Relaxed crystal structures

Rb2AgTaTe4 (Fddd), relaxed in r2SCAN+rVV10:
{"group": "Fddd", "origin": 2, "cell": {"a": 6.376, "b": 14.558, "c": 25.852}, "sites": [["Rb", "16g", 0.125, 0.125, 0.4425], ["Ag", "8a", 0.125, 0.125, 0.125], ["Ta", "8b", 0.125, 0.125, 0.625], ["Te", "32h", 0.1031, 0.2691, 0.9349]]}

Rb3Pt2Ag (Ibam), relaxed in r2SCAN+rVV10:
{"group": "Ibam", "cell": {"a": 7.21, "b": 13.435, "c": 8.849}, "sites": [["Rb", "4b", 0.5, 0, 0.25], ["Rb", "8g", 0, 0.2166, 0.25], ["Ag", "4c", 0, 0, 0], ["Pt", "8j", 0.269, 0.1288, 0]]}

Rb2TaAgPo4 (Fddd), relaxed in r2SCAN+rVV10:
{"group": "Fddd", "origin": 2, "cell": {"a": 6.509, "b": 14.712, "c": 26.369}, "sites": [["Rb", "16g", 0.125, 0.125, 0.4414], ["Ag", "8a", 0.125, 0.125, 0.125], ["Ta", "8b", 0.125, 0.125, 0.625], ["Po", "32h", 0.1048, 0.2672, 0.9363]]}

RbAc2AgPo4 (Cmcm), relaxed in r2SCAN+rVV10:
{"group": "Cmcm", "cell": {"a": 4.829, "b": 16.185, "c": 16.69}, "sites": [["Rb", "4c", 0, 0.1165, 0.25], ["Ac", "8f", 0, 0.365, 0.0667], ["Ag", "4c", 0, 0.8477, 0.25], ["Po", "8f", 0, 0.2714, 0.6166], ["Po", "4c", 0, 0.448, 0.25], ["Po", "4a", 0, 0, 0]]}

Rb2TaAgPo4 (C2), relaxed in r2SCAN+rVV10:
{"group": "C2", "cell": {"a": 8.095, "b": 13.271, "c": 6.453, "beta": 114.17}, "sites": [["Ta", "2a", 0, 0, 0], ["Ag", "2b", 0, 0.006, 0.5], ["Rb", "2a", 0, 0.367, 0], ["Rb", "2b", 0, 0.6326, 0.5], ["Po", "4c", 0.2187, 0.1228, 0.8864], ["Po", "4c", 0.2109, 0.8786, 0.3448]]}
